Relaxed structures: Pm-3m SrTiO3(100) on P21/m ZrSe3(001)

4 cells of SrTiO3(100) on 3 of ZrSe3(001), with [011] along [100]; the film is strained by +2.2% and −1.8% in the plane and +0.1% along its normal. The learned potential PET-MAD placed the film on the substrate, for up to three pairs of terminations. DFT then relaxed up to 6 Å on each side of the interface, with the rest of the substrate held and the rest of the film rigid, and the same atoms of each slab alone.

The interface (60 O, 54 Se, 20 Sr, 20 Ti and 18 Zr atoms), relaxed in r2SCAN+rVV10:
172
Lattice="0 5.4177 0 -11.283 0 0 0 0 60.48" pbc="T T F"
Se -10.341 5.232 7.441
Se -6.58 5.232 7.441
Se -2.819 5.232 7.441
Se -10.35 2.155 7.466
Se -6.589 2.155 7.466
Se -2.828 2.155 7.466
Zr -8.465 0.978 9.087
Zr -4.704 0.978 9.087
Zr -0.943 0.978 9.087
Se -8.462 3.69 10.074
Se -4.701 3.69 10.074
Se -0.94 3.69 10.074
Se -10.344 0.977 11.069
Se -6.583 0.977 11.069
Se -2.822 0.977 11.069
Zr -10.343 3.688 12.055
Zr -6.582 3.688 12.055
Zr -2.821 3.688 12.055
Se -8.462 2.49 13.66
Se -4.701 2.49 13.66
Se -0.94 2.49 13.66
Se -8.462 4.844 13.717
Se -4.701 4.844 13.717
Se -0.94 4.844 13.717
Se -10.343 1.056 16.896
Se -6.582 1.056 16.896
Se -2.821 1.056 16.896
Se -10.343 3.41 16.954
Se -6.582 3.41 16.954
Se -2.821 3.41 16.954
Zr -8.462 2.211 18.558
Zr -4.701 2.211 18.558
Zr -0.94 2.211 18.558
Se -8.462 4.924 19.531
Se -4.701 4.924 19.531
Se -0.94 4.924 19.531
Se -10.343 2.209 20.547
Se -6.582 2.209 20.547
Se -2.821 2.209 20.547
Zr -10.343 4.922 21.519
Zr -6.582 4.922 21.519
Zr -2.821 4.922 21.519
Se -8.462 3.724 23.124
Se -4.701 3.724 23.124
Se -0.94 3.724 23.124
Se -8.462 0.66 23.181
Se -4.701 0.66 23.181
Se -0.94 0.66 23.181
Se -10.343 2.29 26.36
Se -6.582 2.29 26.36
Se -2.821 2.29 26.36
Se -10.343 4.644 26.418
Se -6.582 4.644 26.418
Se -2.821 4.644 26.418
Zr -8.462 3.445 28.022
Zr -4.701 3.445 28.022
Zr -0.94 3.445 28.022
Se -8.464 0.739 28.99
Se -4.703 0.739 28.992
Se -0.937 0.739 28.993
Se -10.343 3.445 30.009
Se -6.584 3.446 30.006
Se -2.819 3.446 30.005
Zr -10.341 0.739 30.978
Zr -6.584 0.739 30.976
Zr -2.821 0.739 30.973
Se -8.463 1.921 32.599
Se -4.694 1.938 32.59
Se -0.948 1.923 32.613
Se -8.462 4.974 32.599
Se -4.694 4.956 32.586
Se -0.95 4.969 32.609
O -8.024 0.755 35.593
O -2.449 0.756 35.569
O -10.807 3.469 35.569
O -5.242 3.467 35.596
Sr -10.847 0.759 35.745
Sr -2.436 3.468 35.732
Sr -5.24 0.758 35.777
Sr -8.047 3.466 35.763
Ti -8.051 0.757 37.489
Ti -2.411 0.758 37.454
O -9.502 2.061 37.529
O -3.86 2.067 37.53
O -6.682 2.158 37.543
O -1.041 2.163 37.485
Ti -10.871 3.468 37.454
Ti -5.232 3.467 37.481
O -9.405 4.776 37.533
O -3.763 4.77 37.528
O -6.588 4.868 37.546
O -0.942 4.871 37.488
Sr -10.875 0.757 39.504
O -8.047 0.759 39.492
Sr -5.221 0.758 39.512
O -2.388 0.758 39.48
O -10.877 3.466 39.48
Sr -8.051 3.467 39.51
O -5.22 3.466 39.492
Sr -2.402 3.466 39.501
Ti -8.045 0.758 41.413
Ti -2.403 0.758 41.413
O -9.455 2.112 41.413
O -6.635 2.112 41.413
O -3.814 2.112 41.413
O -0.993 2.112 41.413
Ti -10.866 3.467 41.413
Ti -5.224 3.467 41.413
O -9.455 4.821 41.413
O -6.635 4.821 41.413
O -3.814 4.821 41.413
O -0.993 4.821 41.413
Sr -10.866 0.758 43.366
O -8.045 0.758 43.366
Sr -5.224 0.758 43.366
O -2.403 0.758 43.366
O -10.866 3.467 43.366
Sr -8.045 3.467 43.366
O -5.224 3.467 43.366
Sr -2.403 3.467 43.366
Ti -8.045 0.758 45.32
Ti -2.403 0.758 45.32
O -9.455 2.112 45.32
O -6.635 2.112 45.32
O -3.814 2.112 45.32
O -0.993 2.112 45.32
Ti -10.866 3.467 45.32
Ti -5.224 3.467 45.32
O -9.455 4.821 45.32
O -6.635 4.821 45.32
O -3.814 4.821 45.32
O -0.993 4.821 45.32
Sr -10.866 0.758 47.273
O -8.045 0.758 47.273
Sr -5.224 0.758 47.273
O -2.403 0.758 47.273
O -10.866 3.467 47.273
Sr -8.045 3.467 47.273
O -5.224 3.467 47.273
Sr -2.403 3.467 47.273
Ti -8.117 0.761 49.196
Ti -2.475 0.761 49.196
O -9.422 2.113 49.21
O -6.599 2.104 49.211
O -3.78 2.113 49.21
O -0.958 2.104 49.211
Ti -10.937 3.47 49.196
Ti -5.296 3.47 49.196
O -9.42 4.813 49.211
O -6.601 4.822 49.21
O -3.778 4.813 49.211
O -0.959 4.822 49.21
O -8.014 0.755 51.16
O -2.373 0.755 51.16
O -10.835 3.464 51.16
O -5.194 3.464 51.16
Sr -10.929 0.761 51.258
Sr -5.287 0.761 51.258
Sr -8.108 3.47 51.258
Sr -2.467 3.47 51.258
Ti -8.146 0.76 53.001
Ti -2.505 0.76 53.001
Ti -10.967 3.469 53.001
Ti -5.325 3.469 53.001
O -9.391 2.108 53.09
O -6.57 2.111 53.094
O -3.749 2.108 53.09
O -0.929 2.111 53.094
O -9.391 4.82 53.094
O -6.57 4.817 53.09
O -3.75 4.82 53.094
O -0.928 4.817 53.09

The strained slab of Pm-3m SrTiO3(100) alone (60 O, 20 Sr and 20 Ti atoms), relaxed in r2SCAN+rVV10:
100
Lattice="0 5.4177 0 -11.283 0 0 0 0 30.72" pbc="T T F"
O -8.038 0.759 6.595
O -2.396 0.759 6.595
O -10.859 3.467 6.595
O -5.217 3.467 6.595
Sr -10.859 0.761 6.809
Sr -5.218 0.761 6.809
Sr -8.039 3.47 6.809
Sr -2.397 3.47 6.809
Ti -8.039 0.761 8.498
Ti -2.398 0.761 8.498
O -9.449 2.113 8.542
O -6.628 2.113 8.542
O -3.807 2.113 8.542
O -0.986 2.113 8.542
Ti -10.86 3.47 8.498
Ti -5.219 3.47 8.498
O -9.448 4.822 8.542
O -6.628 4.822 8.542
O -3.807 4.822 8.542
O -0.986 4.822 8.542
Sr -10.858 0.761 10.548
O -8.038 0.759 10.501
Sr -5.217 0.761 10.548
O -2.397 0.759 10.501
O -10.859 3.468 10.501
Sr -8.037 3.47 10.548
O -5.218 3.468 10.501
Sr -2.396 3.47 10.548
Ti -8.038 0.76 12.44
Ti -2.397 0.76 12.44
O -9.449 2.114 12.44
O -6.628 2.114 12.44
O -3.807 2.114 12.44
O -0.987 2.114 12.44
Ti -10.859 3.469 12.44
Ti -5.218 3.469 12.44
O -9.449 4.823 12.44
O -6.628 4.823 12.44
O -3.807 4.823 12.44
O -0.987 4.823 12.44
Sr -10.859 0.76 14.393
O -8.038 0.76 14.393
Sr -5.218 0.76 14.393
O -2.397 0.76 14.393
O -10.859 3.469 14.393
Sr -8.038 3.469 14.393
O -5.218 3.469 14.393
Sr -2.397 3.469 14.393
Ti -8.038 0.76 16.346
Ti -2.397 0.76 16.346
O -9.449 2.114 16.346
O -6.628 2.114 16.346
O -3.807 2.114 16.346
O -0.987 2.114 16.346
Ti -10.859 3.469 16.346
Ti -5.218 3.469 16.346
O -9.449 4.823 16.346
O -6.628 4.823 16.346
O -3.807 4.823 16.346
O -0.987 4.823 16.346
Sr -10.859 0.76 18.299
O -8.038 0.76 18.299
Sr -5.218 0.76 18.299
O -2.397 0.76 18.299
O -10.859 3.469 18.299
Sr -8.038 3.469 18.299
O -5.218 3.469 18.299
Sr -2.397 3.469 18.299
Ti -8.11 0.763 20.222
Ti -2.469 0.763 20.222
O -9.415 2.115 20.237
O -6.593 2.106 20.238
O -3.774 2.115 20.237
O -0.951 2.106 20.238
Ti -10.931 3.472 20.222
Ti -5.289 3.472 20.222
O -9.413 4.815 20.238
O -6.594 4.824 20.237
O -3.772 4.815 20.238
O -0.953 4.824 20.237
O -8.008 0.757 22.187
O -2.366 0.757 22.187
O -10.829 3.466 22.187
O -5.187 3.466 22.187
Sr -10.923 0.764 22.285
Sr -5.281 0.764 22.285
Sr -8.102 3.472 22.285
Sr -2.46 3.472 22.285
Ti -8.14 0.763 24.027
Ti -2.498 0.763 24.027
Ti -10.96 3.471 24.027
Ti -5.319 3.471 24.027
O -9.384 2.11 24.116
O -6.564 2.113 24.12
O -3.743 2.11 24.116
O -0.922 2.113 24.12
O -9.385 4.822 24.12
O -6.563 4.819 24.116
O -3.743 4.822 24.12
O -0.922 4.819 24.116

The interface (60 O, 54 Se, 20 Sr, 20 Ti and 18 Zr atoms), relaxed in r2SCAN+rVV10:
172
Lattice="0 5.4177 0 -11.283 0 0 0 0 60.48" pbc="T T F"
Se -10.341 5.232 7.446
Se -6.58 5.232 7.446
Se -2.819 5.232 7.446
Se -10.35 2.155 7.471
Se -6.589 2.155 7.471
Se -2.828 2.155 7.471
Zr -8.465 0.978 9.092
Zr -4.704 0.978 9.092
Zr -0.943 0.978 9.092
Se -8.462 3.69 10.079
Se -4.701 3.69 10.079
Se -0.94 3.69 10.079
Se -10.344 0.977 11.074
Se -6.583 0.977 11.074
Se -2.822 0.977 11.074
Zr -10.343 3.688 12.06
Zr -6.582 3.688 12.06
Zr -2.821 3.688 12.06
Se -8.462 2.49 13.665
Se -4.701 2.49 13.665
Se -0.94 2.49 13.665
Se -8.462 4.844 13.722
Se -4.701 4.844 13.722
Se -0.94 4.844 13.722
Se -10.343 1.056 16.901
Se -6.582 1.056 16.901
Se -2.821 1.056 16.901
Se -10.343 3.41 16.959
Se -6.582 3.41 16.959
Se -2.821 3.41 16.959
Zr -8.462 2.211 18.563
Zr -4.701 2.211 18.563
Zr -0.94 2.211 18.563
Se -8.462 4.924 19.536
Se -4.701 4.924 19.536
Se -0.94 4.924 19.536
Se -10.343 2.209 20.552
Se -6.582 2.209 20.552
Se -2.821 2.209 20.552
Zr -10.343 4.922 21.524
Zr -6.582 4.922 21.524
Zr -2.821 4.922 21.524
Se -8.462 3.724 23.129
Se -4.701 3.724 23.129
Se -0.94 3.724 23.129
Se -8.462 0.66 23.186
Se -4.701 0.66 23.186
Se -0.94 0.66 23.186
Se -10.343 2.29 26.365
Se -6.582 2.29 26.365
Se -2.821 2.29 26.365
Se -10.343 4.644 26.423
Se -6.582 4.644 26.423
Se -2.821 4.644 26.423
Zr -8.462 3.445 28.027
Zr -4.701 3.445 28.027
Zr -0.94 3.445 28.027
Se -4.691 0.729 28.995
Se -0.946 0.736 29
Se -8.466 0.751 28.99
Se -6.581 3.449 30.006
Se -2.821 3.437 30.018
Se -10.342 3.455 30.012
Zr -6.581 0.745 30.971
Zr -2.82 0.716 30.992
Zr -10.341 0.759 30.98
Se -4.698 1.938 32.547
Se -8.459 4.973 32.549
Se -0.976 1.925 32.593
Se -0.882 4.993 32.642
Se -8.443 1.901 32.663
Se -4.747 5.011 32.686
O -6.777 0.755 35.537
O -9.599 3.48 35.528
O -6.768 3.469 35.511
O -9.614 0.77 35.562
O -3.946 0.778 35.598
O -1.143 0.758 35.638
Ti -8.357 2.125 35.604
O -3.939 3.48 35.56
O -1.13 3.467 35.595
Ti -5.527 4.822 35.609
Ti -2.696 2.129 35.667
Ti -11.167 4.824 35.653
Sr -11.11 2.117 37.406
Sr -5.489 2.116 37.367
Sr -8.292 4.832 37.375
Sr -2.668 4.834 37.397
O -8.21 2.135 37.464
O -2.585 2.146 37.502
O -10.999 4.807 37.491
O -5.412 4.811 37.471
O -9.611 0.755 39.43
O -6.794 0.781 39.427
O -3.975 0.752 39.43
O -1.15 0.779 39.424
Ti -8.312 2.122 39.443
O -9.63 3.469 39.445
O -6.814 3.479 39.44
O -3.994 3.474 39.448
O -1.169 3.48 39.443
Ti -5.497 4.828 39.441
Ti -2.679 2.123 39.453
Ti -11.134 4.828 39.452
Sr -11.066 2.121 41.376
O -8.245 2.121 41.376
Sr -5.425 2.121 41.376
O -2.604 2.121 41.376
O -11.066 4.83 41.376
Sr -8.245 4.83 41.376
O -5.425 4.83 41.376
Sr -2.604 4.83 41.376
O -9.656 0.766 43.329
O -6.835 0.766 43.329
O -4.014 0.766 43.329
O -1.194 0.766 43.329
Ti -8.245 2.121 43.329
Ti -2.604 2.121 43.329
O -9.656 3.475 43.329
O -6.835 3.475 43.329
O -4.014 3.475 43.329
O -1.194 3.475 43.329
Ti -11.066 4.83 43.329
Ti -5.425 4.83 43.329
Sr -11.066 2.121 45.282
O -8.245 2.121 45.282
Sr -5.425 2.121 45.282
O -2.604 2.121 45.282
O -11.066 4.83 45.282
Sr -8.245 4.83 45.282
O -5.425 4.83 45.282
Sr -2.604 4.83 45.282
O -9.656 0.766 47.235
O -6.835 0.766 47.235
O -4.014 0.766 47.235
O -1.194 0.766 47.235
Ti -8.245 2.121 47.235
Ti -2.604 2.121 47.235
O -9.656 3.475 47.235
O -6.835 3.475 47.235
O -4.014 3.475 47.235
O -1.194 3.475 47.235
Ti -11.066 4.83 47.235
Ti -5.425 4.83 47.235
Sr -11.059 2.124 49.127
Sr -5.417 2.124 49.127
Sr -8.238 4.833 49.127
Sr -2.597 4.833 49.127
O -8.248 2.118 49.168
O -2.606 2.118 49.168
O -11.068 4.827 49.168
O -5.427 4.827 49.168
O -9.656 0.763 51.132
O -6.835 0.766 51.131
O -4.015 0.763 51.132
O -1.194 0.766 51.131
O -9.656 3.475 51.131
O -6.836 3.472 51.132
O -4.014 3.475 51.131
O -1.194 3.472 51.132
Ti -8.23 2.128 51.177
Ti -2.588 2.128 51.177
Ti -11.05 4.837 51.177
Ti -5.409 4.837 51.177
Sr -11.048 2.128 52.864
Sr -5.407 2.128 52.864
Sr -8.227 4.837 52.864
Sr -2.586 4.837 52.864
O -8.251 2.117 53.076
O -2.609 2.117 53.076
O -11.072 4.825 53.076
O -5.43 4.825 53.076

The strained slab of Pm-3m SrTiO3(100) alone (60 O, 20 Sr and 20 Ti atoms), relaxed in r2SCAN+rVV10:
100
Lattice="0 5.4177 0 -11.283 0 0 0 0 30.72" pbc="T T F"
O -9.586 0.774 6.6
O -6.765 0.765 6.599
O -3.945 0.775 6.6
O -1.124 0.765 6.601
O -9.576 3.48 6.608
O -6.756 3.476 6.607
O -3.935 3.481 6.608
O -1.114 3.476 6.606
Ti -8.336 2.123 6.686
Ti -2.695 2.124 6.686
Ti -11.157 4.836 6.686
Ti -5.516 4.836 6.686
Sr -11.113 2.13 8.418
Sr -5.472 2.129 8.418
Sr -8.293 4.829 8.417
Sr -2.651 4.83 8.417
O -8.203 2.117 8.528
O -2.562 2.119 8.528
O -11.025 4.839 8.528
O -5.383 4.84 8.528
O -9.518 0.674 10.486
O -3.877 0.674 10.486
O -6.698 0.866 10.486
O -1.056 0.866 10.486
Ti -8.317 2.119 10.495
Ti -2.676 2.119 10.495
O -9.704 3.39 10.478
O -4.063 3.391 10.478
O -6.883 3.567 10.478
O -1.242 3.567 10.479
Ti -11.138 4.839 10.495
Ti -5.497 4.839 10.495
Sr -11.058 2.125 12.424
O -8.237 2.125 12.424
Sr -5.417 2.125 12.424
O -2.596 2.125 12.424
O -11.058 4.834 12.424
Sr -8.237 4.834 12.424
O -5.417 4.834 12.424
Sr -2.596 4.834 12.424
O -9.648 0.77 14.377
O -6.827 0.77 14.377
O -4.006 0.77 14.377
O -1.185 0.77 14.377
Ti -8.237 2.125 14.377
Ti -2.596 2.125 14.377
O -9.648 3.479 14.377
O -6.827 3.479 14.377
O -4.006 3.479 14.377
O -1.185 3.479 14.377
Ti -11.058 4.834 14.377
Ti -5.417 4.834 14.377
Sr -11.058 2.125 16.331
O -8.237 2.125 16.331
Sr -5.417 2.125 16.331
O -2.596 2.125 16.331
O -11.058 4.834 16.331
Sr -8.237 4.834 16.331
O -5.417 4.834 16.331
Sr -2.596 4.834 16.331
O -9.648 0.77 18.284
O -6.827 0.77 18.284
O -4.006 0.77 18.284
O -1.185 0.77 18.284
Ti -8.237 2.125 18.284
Ti -2.596 2.125 18.284
O -9.648 3.479 18.284
O -6.827 3.479 18.284
O -4.006 3.479 18.284
O -1.185 3.479 18.284
Ti -11.058 4.834 18.284
Ti -5.417 4.834 18.284
Sr -11.051 2.128 20.175
O -8.239 2.122 20.217
Sr -5.409 2.128 20.175
O -2.598 2.122 20.217
O -11.06 4.831 20.217
Sr -8.23 4.837 20.175
O -5.419 4.831 20.217
Sr -2.589 4.837 20.175
O -9.648 0.767 22.181
O -6.827 0.77 22.18
O -4.007 0.767 22.181
O -1.186 0.77 22.18
Ti -8.222 2.132 22.226
Ti -2.58 2.132 22.226
O -9.648 3.478 22.18
O -6.828 3.476 22.181
O -4.006 3.478 22.18
O -1.186 3.476 22.181
Ti -11.042 4.841 22.226
Ti -5.401 4.841 22.226
Sr -11.04 2.132 23.912
Sr -5.399 2.132 23.912
Sr -8.22 4.841 23.912
Sr -2.578 4.841 23.912
O -8.243 2.12 24.125
O -2.601 2.12 24.125
O -11.063 4.829 24.125
O -5.422 4.829 24.125
